Relaxed point defects in SnIn3Zr4Cu4 (P-43m)

Each is one defect in a periodic cell, named by the atoms that it adds and removes. Nearby atoms may have rearranged, and its site needn't be the most stable one. Unless it was free, the lattice is the bulk crystal's, which may come from another functional.

One interstitial H atom (Cu16HIn12Sn4Zr16), relaxed in r2SCAN with the lattice free:
49
Lattice="6.215 6.2152 6.1996 -6.1985 6.1985 -6.1994 -6.1987 6.1987 6.1998" pbc="T T T"
Zr -6.177 6.182 -3.097
In -6.242 9.235 -3.102
Cu -4.634 4.654 -1.54
Cu -10.832 10.853 -1.539
Cu -4.625 10.861 -1.513
In -3.079 3.106 0.004
Sn -6.179 6.193 0.003
Zr -3.074 6.204 -0.002
In -9.284 9.298 0.004
Zr -6.187 9.293 0.02
In -3.07 9.306 -0.004
Sn -12.371 12.398 0.004
Zr -3.057 12.423 0.02
Cu -1.525 4.654 1.548
Cu -4.627 7.748 1.544
Cu -7.724 10.86 1.547
Cu -1.512 10.863 1.544
Cu -10.834 13.942 1.547
H 1.574 4.662 2.996
Zr -3.095 3.104 3.103
Zr -6.162 6.197 3.102
In -3.069 6.208 3.101
Zr 0.04 6.196 3.087
Zr -9.282 9.315 3.103
In -6.178 9.3 3.102
Zr -3.075 9.311 3.095
In 0.028 9.305 3.101
In -9.272 12.408 3.103
Zr -6.167 12.403 3.094
In -3.065 12.414 3.102
In -6.172 15.508 3.103
Cu -1.511 7.747 4.647
Cu -7.721 13.957 4.648
Cu -7.704 7.761 4.676
Cu -4.626 10.862 4.655
Cu -1.526 13.94 4.676
Zr -3.073 6.206 6.199
Sn 0.028 6.208 6.201
Zr -6.167 9.312 6.195
In -3.066 9.302 6.194
Zr 0.03 9.309 6.199
Sn -6.176 12.412 6.196
Zr -3.076 12.403 6.195
Zr -6.166 15.508 6.197
Cu 1.575 7.761 7.746
Cu -1.508 10.871 7.747
Cu -4.617 13.959 7.748
Zr -3.083 9.318 9.279
In -3 12.478 9.297
